Relaxed crystal structures

NbNi3 (I4/mmm), relaxed in PBE:
{"group": "I4/mmm", "cell": {"a": 3.64, "c": 7.491}, "sites": [["Nb", "2a", 0, 0, 0], ["Ni", "2b", 0, 0, 0.5], ["Ni", "4d", 0, 0.5, 0.25]]}

Nb6Ni7 (R-3m), relaxed in PBE:
{"group": "R-3m", "cell": {"a": 4.88, "c": 26.406}, "sites": [["Ni", "3a", 0, 0, 0], ["Ni", "18h", 0.8331, 0.1669, 0.2573], ["Nb", "6c", 0, 0, 0.169], ["Nb", "6c", 0, 0, 0.3442], ["Nb", "6c", 0, 0, 0.4509]]}

Ta2NbNi3B3 (Amm2), relaxed in PBE:
{"group": "Amm2", "cell": {"a": 3.305, "b": 10.239, "c": 5.912}, "sites": [["Nb", "2b", 0.5, 0, 0.585], ["Ta", "4e", 0.5, 0.2949, 0.7011], ["Ni", "2a", 0, 0, 0.242], ["Ni", "4d", 0, 0.1242, 0.8726], ["B", "4d", 0, 0.333, -0.0043], ["B", "2b", 0.5, 0, -0.0043]]}

TaNbNi2B2 (Pmn21), relaxed in PBE:
{"group": "Pmn2_1", "cell": {"a": 3.324, "b": 5.872, "c": 6.808}, "sites": [["Nb", "2a", 0, 0.7789, 0.6783], ["Ta", "2a", 0, 0.2793, 0.8215], ["Ni", "2a", 0, 0.8918, 0.0563], ["Ni", "2a", 0, 0.3921, 0.4435], ["B", "2a", 0, 0.5131, 0.1234], ["B", "2a", 0, 0.0111, 0.3749]]}

NbWNi2B2 (Pmn21), relaxed in PBE:
{"group": "Pmn2_1", "cell": {"a": 3.3, "b": 5.812, "c": 6.718}, "sites": [["Nb", "2a", 0, 0.7787, 0.678], ["W", "2a", 0, 0.281, 0.829], ["Ni", "2a", 0, 0.896, 0.0595], ["Ni", "2a", 0, 0.3926, 0.4473], ["B", "2a", 0, 0.5231, 0.1286], ["B", "2a", 0, 0.0081, 0.3741]]}

NbReNi2B2 (Pmn21), relaxed in PBE:
{"group": "Pmn2_1", "cell": {"a": 3.288, "b": 5.761, "c": 6.69}, "sites": [["Nb", "2a", 0, 0.7768, 0.677], ["Re", "2a", 0, 0.2797, 0.8352], ["Ni", "2a", 0, 0.8986, 0.0606], ["Ni", "2a", 0, 0.393, 0.4468], ["B", "2a", 0, 0.5309, 0.131], ["B", "2a", 0, 0.009, 0.3721]]}

NbNi2B2C (I4/mmm), relaxed in PBE:
{"group": "I4/mmm", "cell": {"a": 3.335, "c": 10.606}, "sites": [["Nb", "2a", 0, 0, 0], ["Ni", "4d", 0, 0.5, 0.25], ["B", "4e", 0, 0, 0.3605], ["C", "2b", 0, 0, 0.5]]}
